Relaxed structures from a DFT study of IrF2 adsorbed on Ir(211)

They can include metastable forms and reference structures, such as a clean host or a free molecule. Learned potentials proposed many of the starting structures, and made any amorphous part.

A slab (F2Ir73), relaxed in rev-vdW-DF2 with the first 36 atoms held:
75
Lattice="10.5678 0 0 -2.1136 10.3543 0 0 0 25" pbc="T T F"
Ir 9.511 0.863 6
Ir 7.397 2.589 6
Ir 5.284 4.314 6
Ir 3.17 6.04 6
Ir 1.057 7.766 6
Ir -1.057 9.492 6
Ir 3.523 0 6.788
Ir 1.409 1.726 6.788
Ir -0.705 3.451 6.788
Ir 7.75 5.177 6.788
Ir 5.636 6.903 6.788
Ir 3.523 8.629 6.788
Ir 5.988 0.863 7.575
Ir 3.875 2.589 7.575
Ir 1.761 4.314 7.575
Ir -0.352 6.04 7.575
Ir 8.102 7.766 7.575
Ir 5.988 9.492 7.575
Ir 0 0 8.363
Ir 8.454 1.726 8.363
Ir 6.341 3.451 8.363
Ir 4.227 5.177 8.363
Ir 2.114 6.903 8.363
Ir 0 8.629 8.363
Ir 2.466 0.863 9.151
Ir 0.352 2.589 9.151
Ir 8.806 4.314 9.151
Ir 6.693 6.04 9.151
Ir 4.579 7.766 9.151
Ir 2.466 9.492 9.151
Ir 7.045 0 9.938
Ir 4.932 1.726 9.938
Ir 2.818 3.451 9.938
Ir 0.705 5.177 9.938
Ir -1.409 6.903 9.938
Ir 7.045 8.629 9.938
Ir 9.496 0.846 10.716
Ir 7.382 2.569 10.723
Ir 5.271 4.297 10.716
Ir 3.154 6.024 10.712
Ir 1.04 7.745 10.715
Ir -1.069 9.473 10.712
Ir 1.396 1.699 11.45
Ir 5.613 6.884 11.45
Ir 9.829 3.422 11.482
Ir 7.728 5.138 11.482
Ir 3.5 8.6 11.455
Ir 1.386 10.326 11.455
Ir 5.981 0.854 12.231
Ir 3.886 2.583 12.258
Ir 1.769 4.322 12.251
Ir -0.357 6.035 12.263
Ir 8.108 7.775 12.251
Ir 5.981 9.502 12.258
Ir 10.55 0.004 13.121
Ir 4.234 5.161 13.121
Ir 2.124 6.911 13.145
Ir 0.005 8.64 13.145
Ir 8.479 1.741 13.181
Ir 6.351 3.479 13.18
Ir 2.447 0.843 13.772
Ir 0.383 2.571 13.78
Ir 8.844 4.361 13.845
Ir 6.669 6.067 13.78
Ir 4.564 7.743 13.772
Ir 2.446 9.467 13.77
Ir 4.872 1.682 14.523
Ir 2.77 3.371 14.497
Ir 0.715 5.125 14.499
Ir 9.106 6.903 14.499
Ir 6.976 8.565 14.497
Ir 4.901 10.288 14.523
Ir 7.159 2.297 15.379
F 8.469 3.899 15.919
F 7.054 2.172 17.277

A slab (F2Ir73), relaxed in rev-vdW-DF2 with the first 36 atoms held:
75
Lattice="10.5678 0 0 -2.1136 10.3543 0 0 0 25" pbc="T T F"
Ir 9.511 0.863 6
Ir 7.397 2.589 6
Ir 5.284 4.314 6
Ir 3.17 6.04 6
Ir 1.057 7.766 6
Ir -1.057 9.492 6
Ir 3.523 0 6.788
Ir 1.409 1.726 6.788
Ir -0.705 3.451 6.788
Ir 7.75 5.177 6.788
Ir 5.636 6.903 6.788
Ir 3.523 8.629 6.788
Ir 5.988 0.863 7.575
Ir 3.875 2.589 7.575
Ir 1.761 4.314 7.575
Ir -0.352 6.04 7.575
Ir 8.102 7.766 7.575
Ir 5.988 9.492 7.575
Ir 0 0 8.363
Ir 8.454 1.726 8.363
Ir 6.341 3.451 8.363
Ir 4.227 5.177 8.363
Ir 2.114 6.903 8.363
Ir 0 8.629 8.363
Ir 2.466 0.863 9.151
Ir 0.352 2.589 9.151
Ir 8.806 4.314 9.151
Ir 6.693 6.04 9.151
Ir 4.579 7.766 9.151
Ir 2.466 9.492 9.151
Ir 7.045 0 9.938
Ir 4.932 1.726 9.938
Ir 2.818 3.451 9.938
Ir 0.705 5.177 9.938
Ir -1.409 6.903 9.938
Ir 7.045 8.629 9.938
Ir 9.493 0.845 10.717
Ir 7.38 2.575 10.715
Ir 5.273 4.299 10.713
Ir 3.161 6.022 10.712
Ir 1.039 7.745 10.71
Ir -1.075 9.467 10.714
Ir 1.379 1.694 11.469
Ir 9.839 3.433 11.459
Ir 7.731 5.162 11.455
Ir 5.615 6.88 11.459
Ir 3.509 8.606 11.455
Ir 1.383 10.329 11.456
Ir -0.354 6.046 12.248
Ir 5.999 0.874 12.264
Ir 3.863 2.586 12.258
Ir 1.774 4.325 12.26
Ir 8.069 7.773 12.274
Ir 6.003 9.488 12.282
Ir 8.462 1.72 13.122
Ir 2.11 6.905 13.118
Ir 0.042 8.63 13.132
Ir 10.56 0.02 13.165
Ir 6.349 3.466 13.15
Ir 4.23 5.186 13.153
Ir 2.454 0.852 13.832
Ir 0.33 2.615 13.787
Ir 8.794 4.32 13.781
Ir 6.681 6.022 13.776
Ir 4.562 7.755 13.769
Ir 2.475 9.482 13.777
Ir 4.878 1.662 14.503
Ir 2.751 3.391 14.504
Ir 0.641 5.122 14.5
Ir 9.157 6.875 14.527
Ir 4.84 10.317 14.498
Ir 7.008 8.613 14.586
Ir -1.106 9.322 15.294
F 6.507 8.571 16.475
F -0.751 9.615 17.121

A slab (F2Ir73), relaxed in rev-vdW-DF2 with the first 36 atoms held:
75
Lattice="10.5678 0 0 -2.1136 10.3543 0 0 0 25" pbc="T T F"
Ir 9.511 0.863 6
Ir 7.397 2.589 6
Ir 5.284 4.314 6
Ir 3.17 6.04 6
Ir 1.057 7.766 6
Ir -1.057 9.492 6
Ir 3.523 0 6.788
Ir 1.409 1.726 6.788
Ir -0.705 3.451 6.788
Ir 7.75 5.177 6.788
Ir 5.636 6.903 6.788
Ir 3.523 8.629 6.788
Ir 5.988 0.863 7.575
Ir 3.875 2.589 7.575
Ir 1.761 4.314 7.575
Ir -0.352 6.04 7.575
Ir 8.102 7.766 7.575
Ir 5.988 9.492 7.575
Ir 0 0 8.363
Ir 8.454 1.726 8.363
Ir 6.341 3.451 8.363
Ir 4.227 5.177 8.363
Ir 2.114 6.903 8.363
Ir 0 8.629 8.363
Ir 2.466 0.863 9.151
Ir 0.352 2.589 9.151
Ir 8.806 4.314 9.151
Ir 6.693 6.04 9.151
Ir 4.579 7.766 9.151
Ir 2.466 9.492 9.151
Ir 7.045 0 9.938
Ir 4.932 1.726 9.938
Ir 2.818 3.451 9.938
Ir 0.705 5.177 9.938
Ir -1.409 6.903 9.938
Ir 7.045 8.629 9.938
Ir 9.495 0.844 10.717
Ir 7.379 2.575 10.701
Ir 5.266 4.3 10.716
Ir 3.157 6.023 10.716
Ir 1.046 7.745 10.715
Ir -1.065 9.47 10.697
Ir 1.378 1.689 11.465
Ir 9.834 3.415 11.465
Ir 7.727 5.161 11.457
Ir 5.615 6.879 11.459
Ir 3.502 8.604 11.459
Ir 1.397 10.33 11.457
Ir 5.983 9.486 12.234
Ir 5.998 0.866 12.257
Ir 3.876 2.603 12.261
Ir 1.755 4.307 12.263
Ir -0.339 6.044 12.261
Ir 8.103 7.777 12.257
Ir 6.348 3.443 13.117
Ir 4.237 5.183 13.148
Ir 2.117 6.914 13.148
Ir -0.011 8.635 13.116
Ir 8.434 1.762 13.183
Ir -2.073 10.344 13.177
Ir 2.493 0.846 13.789
Ir 0.343 2.578 13.818
Ir 8.784 4.339 13.789
Ir 6.679 6.032 13.779
Ir 4.577 7.764 13.783
Ir 2.454 9.475 13.778
Ir 4.88 1.652 14.501
Ir 2.77 3.377 14.506
Ir 0.641 5.116 14.506
Ir 9.098 6.839 14.501
Ir 7.027 8.607 14.521
Ir 4.91 10.33 14.52
Ir 9.393 0.72 15.326
F 0.223 0.384 16.631
F 8.725 1.914 16.7
